Relaxed point defects in Mn3FeGe2 (Ibam)

Each is one defect in a periodic cell, named by the atoms that it adds and removes. Nearby atoms may have rearranged, and its site needn't be the most stable one. Unless it was free, the lattice is the bulk crystal's, which may come from another functional.

One Mn vacancy (Fe16Ge32Mn47, net moment 4.3 μB), relaxed in r2SCAN:
95
Lattice="0 0 -10.4626 10.4575 0 5.2313 0 -12.7833 0" pbc="T T T"
Mn 0.014 -12.774 -9.162
Mn 3.912 -8.576 -7.869
Ge 1.307 -8.081 -7.908
Mn 1.29 -4.222 -7.853
Ge 1.297 -1.699 -7.851
Ge 3.93 -11.09 -7.847
Mn 1.325 -10.608 -7.843
Ge 3.915 -4.698 -7.843
Mn 3.908 -2.183 -7.845
Fe 0.001 -6.394 -6.53
Mn 2.609 -6.398 -6.544
Fe 5.227 -6.396 -6.537
Mn 7.846 -6.399 -6.536
Fe 2.612 0 -6.543
Mn 5.233 0 -6.54
Ge 1.297 -11.085 -5.231
Ge 6.533 -11.086 -5.231
Mn 3.91 -10.608 -5.231
Mn 9.139 -10.605 -5.231
Mn 1.284 -8.553 -5.231
Mn 6.563 -8.564 -5.231
Ge 3.913 -8.095 -5.231
Ge 9.224 -8.075 -5.231
Ge 1.32 -4.696 -5.231
Ge 6.546 -4.699 -5.231
Mn 3.935 -4.215 -5.231
Mn 9.177 -4.219 -5.231
Mn 1.319 -2.175 -5.231
Mn 6.55 -2.179 -5.231
Ge 3.929 -1.693 -5.231
Ge 9.167 -1.695 -5.231
Fe 0.001 -6.394 -3.932
Mn 2.609 -6.398 -3.919
Fe 5.227 -6.396 -3.925
Mn 7.846 -6.399 -3.927
Fe 10.449 -6.379 -3.915
Fe 2.612 0 -3.919
Mn 5.233 0 -3.923
Fe 7.852 -0.001 -3.925
Ge 3.93 -11.09 -2.616
Ge 9.159 -11.087 -2.615
Mn 1.325 -10.608 -2.619
Mn 6.55 -10.607 -2.614
Mn 3.912 -8.576 -2.594
Mn 9.19 -8.57 -2.64
Ge 1.307 -8.081 -2.554
Ge 6.542 -8.093 -2.617
Ge 3.915 -4.698 -2.62
Ge 9.133 -4.69 -2.606
Mn 1.29 -4.222 -2.609
Mn 6.521 -4.214 -2.616
Mn 3.908 -2.183 -2.618
Mn 9.137 -2.176 -2.617
Ge 1.297 -1.699 -2.612
Ge 6.528 -1.696 -2.616
Mn 0.014 -12.774 -1.3
Mn 2.614 -6.393 -1.307
Fe 5.227 -6.393 -1.305
Mn 7.841 -6.396 -1.307
Fe 2.61 -0.007 -1.299
Mn 5.222 -0.004 -1.305
Fe 7.837 0.001 -1.309
Mn 10.456 -0.001 -1.311
Ge 6.522 -11.086 0
Ge 1.312 -11.017 0
Mn 3.903 -10.611 0
Mn 9.138 -10.609 0
Mn 6.488 -8.565 0
Ge 3.854 -8.086 0
Ge 9.136 -8.095 0
Ge 1.317 -4.732 0
Ge 6.543 -4.696 0
Mn 3.929 -4.225 0
Mn 9.164 -4.209 0
Mn 1.32 -2.192 0
Mn 6.549 -2.178 0
Ge 3.927 -1.707 0
Ge 9.155 -1.692 0
Mn 2.614 -6.393 1.307
Fe 5.227 -6.393 1.305
Mn 7.841 -6.396 1.307
Fe 2.61 -0.007 1.299
Mn 5.222 -0.004 1.305
Fe 7.837 0.001 1.309
Mn 10.456 -0.001 1.311
Ge 9.159 -11.087 2.615
Mn 6.55 -10.607 2.614
Mn 9.19 -8.57 2.64
Ge 6.542 -8.093 2.617
Ge 9.133 -4.69 2.606
Mn 6.521 -4.214 2.616
Mn 9.137 -2.176 2.617
Ge 6.528 -1.696 2.616
Fe 10.449 -6.379 3.915
Fe 7.852 -0.001 3.925

One Fe vacancy (Fe15Ge32Mn48, net moment 3.2 μB), relaxed in r2SCAN:
95
Lattice="0 0 -10.4626 10.4575 0 5.2313 0 -12.7833 0" pbc="T T T"
Fe 0.008 -6.392 -9.155
Mn 0.012 0 -9.155
Ge 3.882 -11.159 -7.87
Mn 1.341 -10.633 -7.856
Mn 3.888 -2.151 -7.856
Ge 1.346 -1.624 -7.87
Mn 3.937 -8.594 -7.841
Ge 1.319 -8.102 -7.849
Ge 3.91 -4.682 -7.849
Mn 1.292 -4.19 -7.841
Mn 0.003 -12.78 -6.531
Fe 0.002 -6.394 -6.542
Mn 2.614 -6.392 -6.545
Fe 5.227 -6.389 -6.542
Fe 2.614 0 -6.478
Mn 5.226 -0.003 -6.531
Mn 3.93 -10.602 -5.265
Mn 1.298 -2.181 -5.265
Ge 1.301 -11.079 -5.223
Ge 6.543 -11.09 -5.229
Mn 9.183 -10.605 -5.24
Mn 1.292 -8.565 -5.233
Mn 6.523 -8.571 -5.227
Ge 3.914 -8.086 -5.23
Ge 9.145 -8.091 -5.232
Ge 1.315 -4.697 -5.23
Ge 6.549 -4.695 -5.233
Mn 3.936 -4.218 -5.233
Mn 9.168 -4.212 -5.232
Mn 6.551 -2.181 -5.229
Ge 3.928 -1.704 -5.223
Ge 9.169 -1.697 -5.236
Mn 2.614 -6.392 -3.923
Fe 5.236 -6.392 -3.923
Mn 7.851 -6.392 -3.923
Mn 0.006 0 -3.923
Fe 2.614 0 -3.923
Mn 5.223 0 -3.923
Fe 7.846 0 -3.923
Ge 3.928 -11.079 -2.624
Ge 9.169 -11.086 -2.611
Mn 1.298 -10.602 -2.582
Mn 6.551 -10.602 -2.617
Mn 3.936 -8.565 -2.614
Mn 9.168 -8.572 -2.615
Ge 1.315 -8.086 -2.617
Ge 6.549 -8.088 -2.614
Ge 3.914 -4.697 -2.617
Ge 9.145 -4.692 -2.615
Mn 1.292 -4.218 -2.614
Mn 6.523 -4.212 -2.62
Mn 3.93 -2.181 -2.582
Mn 9.183 -2.178 -2.607
Ge 1.301 -1.704 -2.624
Ge 6.543 -1.694 -2.618
Fe 2.614 0 -1.369
Mn 5.226 -12.78 -1.316
Fe 7.843 -12.779 -1.308
Fe 0.002 -6.389 -1.305
Mn 2.614 -6.392 -1.302
Fe 5.227 -6.394 -1.305
Mn 7.843 -6.387 -1.308
Mn 0.003 -0.003 -1.316
Ge 1.346 -11.159 0.023
Ge 6.518 -11.086 -0.004
Mn 3.888 -10.633 0.009
Mn 9.136 -10.602 0.002
Mn 1.292 -8.594 -0.006
Mn 6.519 -8.572 0
Ge 3.91 -8.102 0.002
Ge 9.137 -8.088 -0.001
Ge 1.319 -4.682 0.002
Ge 6.541 -4.692 -0.001
Mn 3.937 -4.19 -0.006
Mn 9.164 -4.212 0.004
Mn 1.341 -2.151 0.009
Mn 6.503 -2.178 -0.008
Ge 9.143 -1.694 0.002
Ge 3.882 -1.624 0.023
Mn 2.614 -6.392 1.308
Fe 5.22 -6.392 1.308
Mn 7.835 -6.392 1.308
Fe 10.45 -6.392 1.308
Mn 5.217 0 1.308
Fe 7.84 0 1.308
Ge 9.143 -11.09 2.614
Mn 6.503 -10.605 2.624
Mn 9.164 -8.571 2.612
Ge 6.541 -8.091 2.616
Ge 9.137 -4.695 2.617
Mn 6.519 -4.212 2.616
Mn 9.136 -2.181 2.614
Ge 6.518 -1.697 2.62
Mn 7.843 -6.396 3.923
Fe 7.843 -0.005 3.923

One Ge vacancy (Fe16Ge31Mn48, net moment 0.9 μB), relaxed in r2SCAN:
95
Lattice="0 0 -10.4626 10.4575 0 5.2313 0 -12.7833 0" pbc="T T T"
Mn 0.062 -12.764 -9.178
Fe 2.6 -0.008 -9.155
Mn 1.376 -10.625 -8.023
Ge 3.937 -11.1 -7.872
Mn 3.919 -8.579 -7.853
Ge 1.306 -8.09 -7.855
Ge 3.914 -4.702 -7.846
Mn 1.292 -4.219 -7.846
Mn 3.935 -2.185 -7.841
Ge 1.312 -1.707 -7.841
Mn 0.025 -12.778 -6.545
Mn 5.243 -12.778 -6.545
Mn 2.611 -6.396 -6.542
Fe 5.231 -6.392 -6.536
Fe 2.63 0 -6.539
Ge 1.315 -11.082 -5.231
Ge 6.541 -11.081 -5.231
Mn 3.908 -10.608 -5.231
Mn 9.19 -10.582 -5.231
Mn 1.294 -8.568 -5.231
Mn 6.526 -8.565 -5.231
Ge 3.915 -8.092 -5.231
Ge 9.143 -8.073 -5.231
Ge 1.314 -4.697 -5.231
Ge 6.545 -4.689 -5.231
Mn 3.936 -4.218 -5.231
Mn 9.165 -4.206 -5.231
Mn 1.333 -2.18 -5.231
Mn 6.567 -2.173 -5.231
Ge 3.947 -1.695 -5.231
Ge 9.18 -1.693 -5.231
Mn 0.025 -12.778 -3.918
Mn 5.243 -12.778 -3.918
Fe 7.867 -12.777 -3.93
Mn 2.611 -6.396 -3.921
Fe 5.231 -6.392 -3.926
Mn 7.842 -6.385 -3.923
Fe 10.456 -6.385 -3.923
Fe 2.63 0 -3.924
Ge 3.937 -11.1 -2.591
Ge 9.197 -11.076 -2.635
Mn 6.564 -10.6 -2.608
Mn 3.919 -8.579 -2.61
Mn 9.161 -8.565 -2.62
Ge 1.306 -8.09 -2.607
Ge 6.538 -8.086 -2.616
Ge 3.914 -4.702 -2.616
Ge 9.139 -4.692 -2.613
Mn 1.292 -4.219 -2.616
Mn 6.52 -4.208 -2.616
Mn 3.935 -2.185 -2.622
Mn 9.141 -2.173 -2.605
Ge 1.312 -1.707 -2.621
Ge 6.545 -1.686 -2.615
Mn 1.376 -10.625 -2.439
Mn 0.062 -12.764 -1.284
Mn 5.229 -12.779 -1.296
Fe 7.855 -12.766 -1.309
Mn 2.609 -6.391 -1.303
Fe 5.214 -6.402 -1.301
Mn 7.835 -6.388 -1.308
Fe 10.453 -6.391 -1.305
Fe 2.6 -0.008 -1.308
Ge 6.489 -11.074 0
Mn 3.359 -10.64 0
Mn 9.142 -10.603 0
Mn 1.263 -8.662 0
Mn 6.523 -8.566 0
Ge 3.889 -8.121 0
Ge 9.139 -8.086 0
Ge 1.315 -4.697 0
Ge 6.534 -4.696 0
Mn 3.933 -4.222 0
Mn 9.155 -4.205 0
Mn 1.333 -2.169 0
Mn 6.549 -2.175 0
Ge 3.936 -1.699 0
Ge 9.167 -1.683 0
Mn 5.229 -12.779 1.296
Fe 7.855 -12.766 1.309
Mn 2.609 -6.391 1.303
Fe 5.214 -6.402 1.301
Mn 7.835 -6.388 1.308
Fe 10.453 -6.391 1.305
Ge 9.197 -11.076 2.635
Mn 6.564 -10.6 2.608
Mn 9.161 -8.565 2.62
Ge 6.538 -8.086 2.616
Ge 9.139 -4.692 2.613
Mn 6.52 -4.208 2.616
Mn 9.141 -2.173 2.605
Ge 6.545 -1.686 2.615
Fe 7.867 -12.777 3.93
Mn 7.842 -6.385 3.923
Fe 10.456 -6.385 3.923
